Relaxed structures from a DFT study of atomic H adsorbed on bare MgO(100)

They can include metastable forms and reference structures, such as a clean host or a free molecule. Learned potentials proposed many of the starting structures, and made any amorphous part.

A slab (HMg48O48, net moment 1 μB), relaxed in r2SCAN+rVV10 with the first 32 atoms held:
97
Lattice="11.8655 0 0 0 11.8655 0 0 0 21" pbc="T T F"
O 1.464 1.476 5
O 4.431 1.476 5
O 7.397 1.476 5
O 10.364 1.476 5
Mg 2.948 2.96 5.04
Mg 5.915 2.96 5.04
Mg 8.881 2.96 5.04
Mg 11.847 2.96 5.04
O 1.464 4.442 5
O 4.431 4.442 5
O 7.397 4.442 5
O 10.364 4.442 5
Mg 2.948 5.926 5.04
Mg 5.915 5.926 5.04
Mg 8.881 5.926 5.04
Mg 11.847 5.926 5.04
O 1.464 7.408 5
O 4.431 7.408 5
O 7.397 7.408 5
O 10.364 7.408 5
Mg 2.948 8.892 5.04
Mg 5.915 8.892 5.04
Mg 8.881 8.892 5.04
Mg 11.847 8.892 5.04
O 1.464 10.375 5
O 4.431 10.375 5
O 7.397 10.375 5
O 10.364 10.375 5
Mg 2.948 11.859 5.04
Mg 5.915 11.859 5.04
Mg 8.881 11.859 5.04
Mg 11.847 11.859 5.04
Mg 1.461 1.472 7.1
Mg 4.431 1.475 7.123
Mg 7.398 1.476 7.119
Mg 10.365 1.474 7.125
O 2.946 2.957 7.124
O 5.913 2.96 7.121
O 8.88 2.961 7.119
O 11.85 2.958 7.125
Mg 1.464 4.442 7.123
Mg 4.433 4.445 7.119
Mg 7.398 4.443 7.12
Mg 10.363 4.443 7.12
O 2.948 5.924 7.12
O 5.915 5.926 7.12
O 8.881 5.926 7.12
O 11.847 5.925 7.121
Mg 1.464 7.409 7.12
Mg 4.432 7.409 7.12
Mg 7.398 7.409 7.12
Mg 10.364 7.409 7.121
O 2.949 8.891 7.119
O 5.915 8.892 7.12
O 8.88 8.892 7.12
O 11.846 8.891 7.12
Mg 1.463 10.376 7.125
Mg 4.432 10.374 7.119
Mg 7.398 10.375 7.12
Mg 10.365 10.376 7.122
O 2.946 11.862 7.124
O 5.913 11.859 7.12
O 8.88 11.858 7.119
O 11.85 11.861 7.128
O 1.481 1.492 9.229
O 4.43 1.477 9.243
O 7.396 1.476 9.239
O 10.36 1.48 9.229
Mg 2.968 2.98 9.205
Mg 5.919 2.959 9.202
Mg 8.879 2.959 9.2
Mg 11.831 2.972 9.212
O 1.466 4.441 9.243
O 4.435 4.446 9.24
O 7.398 4.443 9.24
O 10.362 4.445 9.24
Mg 2.948 5.93 9.202
Mg 5.916 5.927 9.201
Mg 8.881 5.927 9.202
Mg 11.847 5.929 9.202
O 1.465 7.408 9.239
O 4.431 7.409 9.239
O 7.398 7.409 9.24
O 10.364 7.408 9.24
Mg 2.948 8.89 9.2
Mg 5.915 8.892 9.201
Mg 8.881 8.892 9.202
Mg 11.848 8.89 9.202
O 1.468 10.372 9.23
O 4.434 10.373 9.239
O 7.397 10.376 9.239
O 10.36 10.371 9.24
Mg 2.961 11.842 9.212
Mg 11.831 11.843 9.241
Mg 5.917 11.858 9.202
Mg 8.879 11.859 9.201
H 1.019 1.043 10.891

A slab (HMg48O48, net moment 1 μB), relaxed in r2SCAN+rVV10 with the first 32 atoms held:
97
Lattice="11.8655 0 0 0 11.8655 0 0 0 21" pbc="T T F"
O 1.46 1.48 5
O 4.43 1.48 5
O 7.4 1.48 5
O 10.36 1.48 5
Mg 2.95 2.96 5.04
Mg 5.92 2.96 5.04
Mg 8.88 2.96 5.04
Mg 11.85 2.96 5.04
O 1.46 4.44 5
O 4.43 4.44 5
O 7.4 4.44 5
O 10.36 4.44 5
Mg 2.95 5.93 5.04
Mg 5.92 5.93 5.04
Mg 8.88 5.93 5.04
Mg 11.85 5.93 5.04
O 1.46 7.41 5
O 4.43 7.41 5
O 7.4 7.41 5
O 10.36 7.41 5
Mg 2.95 8.89 5.04
Mg 5.92 8.89 5.04
Mg 8.88 8.89 5.04
Mg 11.85 8.89 5.04
O 1.46 10.38 5
O 4.43 10.38 5
O 7.4 10.38 5
O 10.36 10.38 5
Mg 2.95 11.86 5.04
Mg 5.92 11.86 5.04
Mg 8.88 11.86 5.04
Mg 11.85 11.86 5.04
Mg 1.464 1.477 7.12
Mg 4.431 1.478 7.119
Mg 7.399 1.478 7.121
Mg 10.364 1.477 7.119
O 2.948 2.962 7.121
O 5.916 2.962 7.121
O 8.88 2.96 7.122
O 11.847 2.96 7.121
Mg 1.463 4.443 7.119
Mg 4.431 4.443 7.122
Mg 7.401 4.441 7.119
Mg 10.364 4.443 7.118
O 2.951 5.93 7.123
O 5.913 5.93 7.123
O 8.879 5.927 7.121
O 11.846 5.926 7.118
Mg 1.465 7.412 7.127
Mg 4.428 7.414 7.102
Mg 7.398 7.411 7.127
Mg 10.364 7.41 7.12
O 2.951 8.89 7.126
O 5.913 8.889 7.123
O 8.879 8.893 7.121
O 11.846 8.894 7.119
Mg 1.465 10.376 7.122
Mg 4.43 10.376 7.123
Mg 7.399 10.378 7.12
Mg 10.364 10.378 7.119
O 2.947 11.861 7.119
O 5.917 11.861 7.118
O 8.88 11.86 7.121
O 11.847 11.86 7.12
O 1.466 1.478 9.24
O 4.432 1.478 9.238
O 7.398 1.477 9.241
O 10.364 1.477 9.241
Mg 2.948 2.958 9.201
Mg 5.914 2.956 9.202
Mg 8.883 2.959 9.202
Mg 11.847 2.959 9.201
O 1.463 4.441 9.239
O 4.432 4.445 9.242
O 7.401 4.441 9.24
O 10.364 4.444 9.24
Mg 2.931 5.915 9.212
Mg 5.935 5.906 9.205
Mg 8.886 5.927 9.202
Mg 11.845 5.927 9.2
O 1.461 7.407 9.229
O 4.447 7.395 9.23
O 7.396 7.409 9.243
O 10.363 7.41 9.239
Mg 2.932 8.909 9.24
Mg 5.927 8.911 9.212
Mg 8.884 8.894 9.202
Mg 11.845 8.893 9.201
O 1.461 10.38 9.239
O 4.435 10.38 9.229
O 7.4 10.378 9.24
O 10.364 10.376 9.239
Mg 2.949 11.862 9.201
Mg 5.914 11.862 9.2
Mg 8.882 11.86 9.202
Mg 11.847 11.86 9.202
H 3.977 7.839 10.895
